Relaxed surfaces of Y2Se3 (C2/m)

Miller indices refer to the conventional cell with roughly a = 7.1 Å, b = 12.3 Å, c = 7.1 Å, beta = 109.5°. A slab's termination, or an adsorbate's site, needn't be the most stable one. Unless it was free, the lattice is the bulk crystal's, which may come from another functional.

A (131) slab with O added as an adsorbate (1 O, 18 Se and 12 Y atoms), relaxed in r2SCAN with the first 20 atoms held:
31
Lattice="9.1217 0 0 3.5773 10.9827 0 0 0 21.1842" pbc="T T F"
Se 4.942 10.377 6.036
Se 6.7 6.958 6.075
Se 5.151 1.291 6.426
Se 8.564 3.177 6.519
Se 3.337 5.097 6.518
Se 10.445 8.799 6.484
Y 7.921 0.498 6.618
Y 5.987 4.232 6.57
Y 4.085 7.767 6.562
Y 7.577 9.588 6.556
Y 8.653 3.211 9.342
Se 5.911 4.098 9.332
Y 3.186 5.025 9.309
Se 9.57 5.95 9.311
Y 10.442 8.703 9.342
Se 7.729 9.614 9.313
Se 7.736 0.473 9.373
Y 4.999 1.398 9.375
Se 2.274 2.325 9.352
Se 4.033 7.791 9.371
Y 9.497 5.83 12.139
Y 4.269 7.834 12.112
Y 7.743 9.645 12.14
Se 4.849 1.378 12.169
Y 2.159 2.231 12.167
Se 8.32 3.031 12.223
Se 3.25 5.207 12.167
Se 10.48 8.562 12.206
Se 6.919 7.036 12.65
Se 5.128 10.473 12.657
O 9.899 3.797 12.919

A (131) slab with O added as an adsorbate (1 O, 18 Se and 12 Y atoms), relaxed in r2SCAN with the first 20 atoms held:
31
Lattice="9.1217 0 0 3.5773 10.9827 0 0 0 21.1842" pbc="T T F"
Se 4.942 10.377 6.036
Se 6.7 6.958 6.075
Se 5.151 1.291 6.426
Se 8.564 3.177 6.519
Se 3.337 5.097 6.518
Se 10.445 8.799 6.484
Y 7.921 0.498 6.618
Y 5.987 4.232 6.57
Y 4.085 7.767 6.562
Y 7.577 9.588 6.556
Y 8.653 3.211 9.342
Se 5.911 4.098 9.332
Y 3.186 5.025 9.309
Se 9.57 5.95 9.311
Y 10.442 8.703 9.342
Se 7.729 9.614 9.313
Se 7.736 0.473 9.373
Y 4.999 1.398 9.375
Se 2.274 2.325 9.352
Se 4.033 7.791 9.371
Y 2.214 2.359 12.131
Y 9.341 5.898 12.062
Y 7.88 9.595 12.116
Se 4.823 1.339 12.19
Se 8.704 3.212 12.157
Y 4.166 7.793 12.235
Se 10.447 8.546 12.174
Se 2.998 5.106 12.29
Se 6.848 7.066 12.62
O 4.265 9.521 13.335
Se 5.638 10.697 13.308

A (131) slab with O added as an adsorbate (1 O, 18 Se and 12 Y atoms), relaxed in r2SCAN with the first 20 atoms held:
31
Lattice="9.1217 0 0 3.5773 10.9827 0 0 0 21.1842" pbc="T T F"
Se 4.942 10.377 6.036
Se 6.7 6.958 6.075
Se 5.151 1.291 6.426
Se 8.564 3.177 6.519
Se 3.337 5.097 6.518
Se 10.445 8.799 6.484
Y 7.921 0.498 6.618
Y 5.987 4.232 6.57
Y 4.085 7.767 6.562
Y 7.577 9.588 6.556
Y 8.653 3.211 9.342
Se 5.911 4.098 9.332
Y 3.186 5.025 9.309
Se 9.57 5.95 9.311
Y 10.442 8.703 9.342
Se 7.729 9.614 9.313
Se 7.736 0.473 9.373
Y 4.999 1.398 9.375
Se 2.274 2.325 9.352
Se 4.033 7.791 9.371
O 9.201 3.485 11.529
Y 2.074 2.252 12.123
Y 9.375 5.786 12.086
Y 4.161 7.806 12.128
Y 7.641 9.623 12.114
Se 4.744 1.338 12.167
Se 3.053 5.115 12.225
Se 10.385 8.522 12.199
Se 6.797 6.991 12.586
Se 5.009 10.445 12.562
Se 8.845 3.294 13.374

A (131) slab with O added as an adsorbate (1 O, 18 Se and 12 Y atoms), relaxed in r2SCAN with the first 20 atoms held:
31
Lattice="9.1217 0 0 3.5773 10.9827 0 0 0 21.1842" pbc="T T F"
Se 4.942 10.377 6.036
Se 6.7 6.958 6.075
Se 5.151 1.291 6.426
Se 8.564 3.177 6.519
Se 3.337 5.097 6.518
Se 10.445 8.799 6.484
Y 7.921 0.498 6.618
Y 5.987 4.232 6.57
Y 4.085 7.767 6.562
Y 7.577 9.588 6.556
Y 8.653 3.211 9.342
Se 5.911 4.098 9.332
Y 3.186 5.025 9.309
Se 9.57 5.95 9.311
Y 10.442 8.703 9.342
Se 7.729 9.614 9.313
Se 7.736 0.473 9.373
Y 4.999 1.398 9.375
Se 2.274 2.325 9.352
Se 4.033 7.791 9.371
O 9.837 8.331 11.458
Y 9.574 6.203 12.005
Y 2.261 2.383 12.122
Y 4.708 7.612 12.072
Y 8.175 9.509 12.069
Se 4.872 1.302 12.18
Se 8.852 3.419 12.157
Se 3.166 5.249 12.264
Se 5.487 10.597 12.776
Se 7.191 7.134 13.142
Se 3.321 9.64 13.14

A (131) slab with S added as an adsorbate (1 S, 18 Se and 12 Y atoms), relaxed in r2SCAN with the first 20 atoms held:
31
Lattice="9.1217 0 0 3.5773 10.9827 0 0 0 21.1842" pbc="T T F"
Se 4.942 10.377 6.036
Se 6.7 6.958 6.075
Se 5.151 1.291 6.426
Se 8.564 3.177 6.519
Se 3.337 5.097 6.518
Se 10.445 8.799 6.484
Y 7.921 0.498 6.618
Y 5.987 4.232 6.57
Y 4.085 7.767 6.562
Y 7.577 9.588 6.556
Y 8.653 3.211 9.342
Se 5.911 4.098 9.332
Y 3.186 5.025 9.309
Se 9.57 5.95 9.311
Y 10.442 8.703 9.342
Se 7.729 9.614 9.313
Se 7.736 0.473 9.373
Y 4.999 1.398 9.375
Se 2.274 2.325 9.352
Se 4.033 7.791 9.371
S 6.764 7.004 11.734
Y 2.186 2.147 12.112
Y 9.399 5.939 12.12
Y 4.116 7.83 12.11
Se 4.831 1.29 12.17
Se 8.753 3.255 12.179
Se 10.486 8.632 12.171
Y 7.694 9.583 12.179
Se 3.049 5.133 12.272
Se 5.075 10.391 12.684
Se 7.352 7.217 13.897

A (131) slab with S added as an adsorbate (1 S, 18 Se and 12 Y atoms), relaxed in r2SCAN with the first 20 atoms held:
31
Lattice="9.1217 0 0 3.5773 10.9827 0 0 0 21.1842" pbc="T T F"
Se 4.942 10.377 6.036
Se 6.7 6.958 6.075
Se 5.151 1.291 6.426
Se 8.564 3.177 6.519
Se 3.337 5.097 6.518
Se 10.445 8.799 6.484
Y 7.921 0.498 6.618
Y 5.987 4.232 6.57
Y 4.085 7.767 6.562
Y 7.577 9.588 6.556
Y 8.653 3.211 9.342
Se 5.911 4.098 9.332
Y 3.186 5.025 9.309
Se 9.57 5.95 9.311
Y 10.442 8.703 9.342
Se 7.729 9.614 9.313
Se 7.736 0.473 9.373
Y 4.999 1.398 9.375
Se 2.274 2.325 9.352
Se 4.033 7.791 9.371
Se 4.883 10.465 11.763
Se 4.952 1.399 12.112
Y 9.314 5.943 12.063
Y 4.121 7.671 12.115
Y 2.267 2.228 12.189
Se 8.768 3.255 12.178
Se 10.428 8.593 12.219
Y 7.648 9.753 12.212
Se 3.001 5.114 12.269
Se 6.777 7.119 12.736
S 5.686 10.909 13.813

A (131) slab with S added as an adsorbate (1 S, 18 Se and 12 Y atoms), relaxed in r2SCAN with the first 20 atoms held:
31
Lattice="9.1217 0 0 3.5773 10.9827 0 0 0 21.1842" pbc="T T F"
Se 4.942 10.377 6.036
Se 6.7 6.958 6.075
Se 5.151 1.291 6.426
Se 8.564 3.177 6.519
Se 3.337 5.097 6.518
Se 10.445 8.799 6.484
Y 7.921 0.498 6.618
Y 5.987 4.232 6.57
Y 4.085 7.767 6.562
Y 7.577 9.588 6.556
Y 8.653 3.211 9.342
Se 5.911 4.098 9.332
Y 3.186 5.025 9.309
Se 9.57 5.95 9.311
Y 10.442 8.703 9.342
Se 7.729 9.614 9.313
Se 7.736 0.473 9.373
Y 4.999 1.398 9.375
Se 2.274 2.325 9.352
Se 4.033 7.791 9.371
Y 2.125 2.009 12.096
S 3.153 4.908 12.084
Se 10.414 8.681 12.126
Y 7.671 9.573 12.101
Se 4.798 1.286 12.174
Se 8.786 3.263 12.186
Y 9.461 5.95 12.159
Y 4.148 7.729 12.219
Se 6.84 6.957 12.611
Se 5.034 10.341 12.648
Se 2.663 5.92 14.014

A (131) slab (18 Se and 12 Y atoms), relaxed in r2SCAN with the first 20 atoms held:
30
Lattice="9.1217 0 0 3.5773 10.9827 0 0 0 21.1842" pbc="T T F"
Se 4.942 10.377 6.036
Se 6.7 6.958 6.075
Se 5.151 1.291 6.426
Se 8.564 3.177 6.519
Se 3.337 5.097 6.518
Se 10.445 8.799 6.484
Y 7.921 0.498 6.618
Y 5.987 4.232 6.57
Y 4.085 7.767 6.562
Y 7.577 9.588 6.556
Y 8.653 3.211 9.342
Se 5.911 4.098 9.332
Y 3.186 5.025 9.309
Se 9.57 5.95 9.311
Y 10.442 8.703 9.342
Se 7.729 9.614 9.313
Se 7.736 0.473 9.373
Y 4.999 1.398 9.375
Se 2.274 2.325 9.352
Se 4.033 7.791 9.371
Y 2.196 2.191 12.114
Y 9.379 5.925 12.066
Y 4.181 7.818 12.13
Y 7.672 9.639 12.124
Se 4.846 1.325 12.167
Se 8.74 3.245 12.165
Se 10.433 8.605 12.2
Se 3.028 5.133 12.259
Se 5.057 10.449 12.608
Se 6.818 7.035 12.668
